Relaxed surfaces of ReScCu4Te4Se4Cs2 (C2)

Miller indices refer to the conventional cell with roughly a = 11.7 Å, b = 11.7 Å, c = 8.4 Å, beta = 110.2°. A slab's termination, or an adsorbate's site, needn't be the most stable one. Unless it was free, the lattice is the bulk crystal's, which may come from another functional.

A (001) slab (4 Cs, 8 Cu, 2 Re, 2 Sc, 8 Se and 8 Te atoms), relaxed in r2SCAN with the first 10 atoms held:
32
Lattice="8.2601 0 0 -0.024 8.2601 0 0 0 31.9414" pbc="T T F"
Se 4.076 1.952 13.38
Te 0.011 2.088 13.504
Se 4.069 6.234 13.528
Te 0.001 6.246 13.606
Cs 5.892 0.297 15.971
Cs 2.389 3.79 15.971
Te 8.186 6.171 18.336
Se 8.21 2.103 18.413
Te 4.084 6.173 18.438
Se 4.232 2.109 18.561
Cs 4.169 5.663 8.473
Te 6.203 0 10.604
Te 1.993 8.256 10.566
Se 1.988 4.172 10.681
Se 6.277 4.171 10.751
Cu 2.049 2.091 11.991
Re 8.256 0.001 12.074
Cu 6.179 2.077 12.06
Sc 4.119 4.133 12.108
Cu 2.059 6.207 12.094
Cu 6.155 6.222 12.154
Cu 8.237 0.017 19.756
Cu 8.243 4.116 19.823
Cu 4.12 0.004 19.884
Sc 2.047 2.06 19.87
Re 6.171 6.196 19.866
Cu 4.093 4.137 19.952
Se 1.979 8.166 21.178
Te 6.23 0.013 21.319
Se 1.992 4.178 21.258
Te 6.217 4.149 21.356
Cs 3.595 6.229 23.371

A (001) slab (8 Cs, 16 Cu, 4 Re, 4 Sc, 16 Se and 16 Te atoms), relaxed in r2SCAN:
64
Lattice="11.6646 0 0 0 11.6985 0 0 0 31.9414" pbc="T T F"
Cs 1.243 6.845 8.491
Cs 7.611 7.703 8.606
Te 10.187 1.415 10.583
Te 7.238 4.332 10.61
Te 4.372 7.325 10.581
Te 1.46 10.284 10.572
Se 4.312 1.599 10.744
Se 10.262 7.35 10.688
Se 7.407 10.255 10.713
Se 1.539 4.335 10.774
Cu 2.943 0.047 12.03
Sc 5.839 0.038 12.043
Cu 11.624 2.91 12.045
Cu 8.755 5.83 11.999
Cu 5.865 8.827 12.006
Cu 2.915 5.887 12.122
Re 5.846 5.865 12.056
Cu 0.087 8.794 12.134
Re 11.653 11.696 12.065
Cu 8.766 0.035 12.176
Cu 5.811 2.906 12.16
Sc 0.023 5.824 12.167
Se 10.08 4.311 13.399
Se 4.316 10.179 13.373
Te 1.452 1.47 13.501
Se 7.311 1.501 13.544
Se 1.504 7.36 13.549
Te 7.326 7.355 13.46
Te 4.413 4.466 13.59
Te 10.258 10.253 13.617
Cs 4.398 0.986 15.931
Cs 10.172 1.874 15.975
Cs 10.176 6.835 16.01
Cs 4.401 7.723 15.966
Te 4.316 4.404 18.324
Se 1.405 1.511 18.392
Te 1.457 7.32 18.44
Se 7.262 7.351 18.397
Te 10.16 10.316 18.351
Te 7.248 1.506 18.481
Se 4.494 10.16 18.542
Se 10.258 4.33 18.568
Cu 11.659 0.038 19.819
Cu 2.822 2.944 19.808
Cu 5.808 5.884 19.765
Cu 8.763 8.755 19.781
Sc 2.886 11.673 19.775
Re 8.728 0.016 19.885
Cu 8.708 2.978 19.936
Re 2.92 5.847 19.876
Sc 8.734 5.887 19.898
Cu 11.63 5.896 19.911
Cu 2.95 8.759 19.896
Cu 5.819 11.679 19.942
Se 7.167 4.406 21.229
Se 10.262 7.448 21.197
Se 1.37 10.185 21.167
Se 4.311 1.5 21.253
Te 7.336 10.182 21.332
Te 10.202 1.476 21.361
Te 1.449 4.435 21.369
Te 4.386 7.264 21.358
Cs 6.963 1.853 23.336
Cs 1.666 0.996 23.451

A (001) slab (4 Cs, 8 Cu, 2 Re, 2 Sc, 8 Se and 8 Te atoms), relaxed in r2SCAN with the first 12 atoms held:
32
Lattice="8.2601 0 0 -0.024 8.2601 0 0 0 29.5764" pbc="T T F"
Cu 2.043 2.092 11.97
Re 8.259 0.001 12.08
Cu 6.174 2.08 12.08
Sc 4.114 4.134 12.08
Cu 2.051 6.191 12.08
Cu 6.15 6.211 12.191
Se 4.076 1.952 13.38
Te 0.011 2.088 13.504
Se 4.069 6.234 13.528
Te 0.001 6.246 13.606
Cs 5.892 0.297 15.971
Cs 2.389 3.79 15.971
Cs 4.154 5.912 8.573
Cs 8.207 2.443 8.655
Te 2.011 8.244 10.523
Se 2.016 4.185 10.621
Te 6.154 8.25 10.592
Se 6.249 4.195 10.71
Te 8.161 6.183 18.195
Se 8.212 2.043 18.305
Te 4.04 6.214 18.414
Se 4.24 2.077 18.522
Cu 8.224 4.105 19.669
Cu 8.226 8.236 19.693
Sc 2.03 2.04 19.798
Re 6.17 6.185 19.772
Cu 4.126 0.008 19.873
Cu 4.079 4.138 19.858
Se 1.976 4.259 21.048
Se 1.99 8.09 21.054
Te 6.218 4.153 21.248
Te 6.23 8.198 21.286

A (11-2) slab (6 Cs, 12 Cu, 3 Re, 3 Sc, 12 Se and 12 Te atoms), relaxed in r2SCAN with the first 20 atoms held:
48
Lattice="8.2601 0 0 -2.112 16.4116 0 0 0 27.8441" pbc="T T F"
Te -0.049 8.323 11.822
Se 4.143 8.37 11.759
Te 6.198 15.286 12.106
Te 2.04 15.235 12.194
Cu 6.17 12.755 12.351
Cu 2.038 12.714 12.454
Cs 2.344 5.167 12.808
Re -0.047 14.545 13.44
Te -0.058 12.032 13.703
Se 4.137 12.21 13.659
Se 0.026 2.419 14.103
Se 4.005 2.343 14.231
Cu 6.137 16.367 14.421
Cu 2.039 16.297 14.508
Cs 5.823 9.364 15.068
Sc 6.186 1.767 15.396
Te -0.073 15.596 15.738
Se 4.119 15.643 15.675
Te 0.026 6.147 16.022
Te 4.128 6.096 16.111
Te 2.022 8.12 8.232
Te 6.196 8.083 8.22
Cu 2.231 5.78 9.021
Cs 0.01 13.933 9.004
Se 4.105 4.475 9.066
Cu 5.987 5.768 9.086
Re -0.021 7.316 9.503
Te 0 4.768 9.723
Se 6.213 11.54 10.228
Se 1.931 11.497 10.315
Cu 6.162 9.093 10.54
Cu 2.051 9.046 10.59
Cs 5.885 2.266 11.278
Sc 4.095 10.909 11.472
Cu 0.03 3.611 16.339
Cu 4.094 3.575 16.411
Cs 2.329 12.344 16.753
Re 2.046 5.449 17.378
Se 6.211 3.07 17.576
Te 2.047 2.94 17.786
Se -0.029 9.758 17.817
Se 4.053 9.716 18.188
Cu -0.001 7.35 18.258
Cu 4.174 7.281 18.384
Cs 7.713 0.226 18.769
Sc 6.246 9.171 19.184
Te 2.038 6.613 19.594
Se 6.263 6.714 19.576

A (100) slab (4 Cs, 8 Cu, 2 Re, 2 Sc, 8 Se and 8 Te atoms), relaxed in r2SCAN:
32
Lattice="8.3118 0 0 0 11.6985 0 0 0 27.3623" pbc="T T F"
Cu 2.833 0.004 8.49
Te 1.261 4.494 9.083
Se 1.391 10.021 9.069
Se 3.799 1.65 9.768
Te 4 7.213 10.262
Cs 6.241 10.647 10.523
Cu 1.952 2.937 10.948
Re 2.067 5.838 11.017
Sc 2.12 11.697 10.96
Cs 6.252 3.971 11.144
Cu 2.181 8.768 11.077
Te 0.177 7.352 11.795
Se 0.244 1.417 11.883
Te 2.828 4.31 12.909
Se 2.999 10.262 12.855
Cu 0.923 5.814 13.667
Cu 1.128 11.663 13.696
Se 7.364 4.413 14.508
Te 7.535 10.16 14.453
Se 1.807 7.266 15.48
Te 1.875 1.503 15.568
Cs 4.111 9.82 16.218
Cu 8.182 2.919 16.285
Re 8.296 11.688 16.345
Sc 8.243 5.848 16.403
Cu 0.099 8.786 16.414
Cs 4.122 4.798 16.84
Te 6.363 1.364 17.1
Se 6.564 7.499 17.594
Se 0.66 4.172 18.294
Te 0.79 10.344 18.279
Cu 7.53 5.853 18.872

A (111) slab (6 Cs, 12 Cu, 3 Re, 3 Sc, 12 Se and 12 Te atoms), relaxed in r2SCAN with the first 21 atoms held:
48
Lattice="8.2601 0 0 -2.0401 12.9326 0 0 0 30.85" pbc="T T F"
Te 2.088 0.843 12.623
Cu 0.046 11.23 12.621
Te 6.246 0.902 12.706
Cu 4.145 11.28 12.721
Cs 0.304 4.231 13.16
Sc 2.082 9.637 13.959
Te 6.185 7.146 14.052
Se 2.12 7.112 14.233
Se -0.1 10.454 14.97
Se 4.182 10.539 15.092
Cu 0.022 7.996 15.194
Cu 4.153 8.072 15.275
Cs 3.783 0.424 16.028
Te 6.171 3.808 16.439
Re 6.197 6.335 16.445
Se 2.103 3.845 16.508
Cu 0.022 4.632 17.59
Te 0.024 7.178 17.593
Cu 4.121 4.682 17.69
Te 4.182 7.237 17.676
Cs 6.5 10.566 18.129
Cs 0.509 10.931 8.605
Te -0.061 0.854 9.055
Se 4.184 0.931 9.093
Sc 4.14 3.411 9.165
Se 1.915 4.142 9.915
Cu 2.04 1.7 10.204
Cu 6.199 1.77 10.335
Se 6.103 4.206 10.421
Cs 3.735 7.014 11.116
Re 8.255 0.02 11.445
Se 2.145 10.446 11.53
Te 6.191 10.411 11.478
Sc 2.037 3.045 18.928
Te 6.189 0.663 18.987
Se 2.081 0.514 19.197
Se -0.137 3.883 19.945
Se 4.136 3.97 20.038
Cu -0.005 1.44 20.21
Cu 4.132 1.522 20.204
Te 4.09 10.098 21.157
Re 4.109 12.652 21.324
Cs 1.669 6.635 21.363
Se -0.046 9.838 21.814
Cu 1.829 11.147 21.752
Cu 6.329 11.133 21.874
Te -0.086 0.573 22.601
Te 4.106 0.561 22.553
